Relaxed point defects in Cu2HgSnSe3S (Cm)

Each is one defect in a periodic cell, named by the atoms that it adds and removes. Nearby atoms may have rearranged, and its site needn't be the most stable one. Unless it was free, the lattice is the bulk crystal's, which may come from another functional.

One interstitial Li atom (Cu24Hg12LiS12Se36Sn12, charge +1), relaxed in r2SCAN:
97
Lattice="-12.3085 0 -5.6731 -0.063 8.1994 -11.3499 -0.063 -8.1994 -11.3499" pbc="T T T"
Hg -10.388 0.036 -25.627
Se -10.391 -2.094 -24.005
Se -10.361 2.123 -23.982
Cu -8.346 -1.91 -22.721
Cu -8.318 1.935 -22.697
Se -12.309 0.005 -21.556
Se -4.127 -0.014 -21.568
S -8.369 0.004 -21.509
S -0.183 -0.006 -21.507
Sn -6.335 -3.972 -19.964
Sn -10.287 0.003 -19.956
Sn -2.107 0.028 -19.96
Hg -6.27 0.074 -19.966
Hg -10.421 -4.092 -19.934
Hg -10.337 4.108 -19.929
Se -10.321 -6.211 -18.319
Se -10.318 -1.984 -18.318
Se -6.259 -2.041 -18.297
Se -2.165 -1.929 -18.27
Se -10.318 1.982 -18.315
Se -2.141 1.988 -18.299
Se -6.234 2.133 -18.295
Se -10.321 6.226 -18.313
Cu -8.3 -6.039 -16.995
Cu -8.299 -2.155 -16.996
Cu -0.106 -2.157 -17.001
Cu -12.369 -1.954 -17.039
Cu -4.222 -1.92 -16.988
Cu -12.37 1.903 -17.038
Cu -4.191 1.932 -17.011
Cu -8.286 2.177 -17.012
Cu -0.097 2.169 -17.01
Cu -8.29 6.027 -17.009
Se -12.275 -4.111 -15.901
Se -4.112 -4.102 -15.901
Se -8.178 0.014 -15.885
Se -12.233 4.083 -15.94
Se -4.089 4.091 -15.883
S -8.33 -4.096 -15.826
S -0.186 -4.096 -15.829
S -4.24 0.012 -15.81
S -8.32 4.101 -15.818
S -0.138 4.086 -15.804
Sn -10.261 -4.103 -14.286
Hg -6.239 -4.094 -14.256
Sn -2.104 -4.097 -14.274
Sn -6.165 0.006 -14.27
Hg -2.127 0.008 -14.258
Sn -10.243 4.115 -14.282
Hg -6.219 4.127 -14.255
Sn -2.071 4.105 -14.272
Hg -10.271 -0.002 -14.239
Se -6.204 -6.212 -12.635
Se -2.111 -6.079 -12.632
Se -10.307 -2.125 -12.638
Se -2.117 -2.11 -12.635
Se -6.205 -1.979 -12.631
Se -6.224 1.995 -12.636
Se -10.332 2.129 -12.644
Se -2.119 2.12 -12.627
Se -2.124 6.087 -12.632
Se -6.205 6.223 -12.619
Cu -8.263 -1.943 -11.354
Cu -8.289 1.938 -11.365
Cu -4.181 2.182 -11.373
Cu -0.07 6.275 -11.362
Cu -0.064 -6.276 -11.349
Cu -4.163 -6.036 -11.341
Cu -4.169 -2.182 -11.349
Cu -4.159 6 -11.317
Se -8.233 4.115 -10.255
Se -8.153 -4.101 -10.218
Se -12.273 -0.014 -10.22
S -8.35 0.004 -10.191
Se -4.046 0.006 -10.157
S -0.059 -0.025 -10.175
S -4.207 -4.104 -10.147
S -4.236 4.071 -10.065
Sn -6.136 -4.105 -8.608
Hg -2.096 -4.135 -8.612
Hg -6.353 -0.103 -8.596
Sn -1.942 -0.111 -8.613
Sn -10.26 0.006 -8.608
Li -4.113 2.09 -8.592
Hg -1.913 4.251 -8.564
Se -2.08 1.959 -7.03
Se -6.183 2.148 -7.032
Se -6.163 -2.137 -6.939
Se -2.076 -2.041 -6.939
Cu -0.033 -2.193 -5.654
Cu -4.135 1.937 -5.674
Cu -4.122 -1.942 -5.642
Cu -0.046 2.165 -5.642
Se -8.117 -0.005 -4.54
S -4.184 0.005 -4.483
Sn -6.103 0.005 -2.923
Hg -2.093 0.012 -2.904
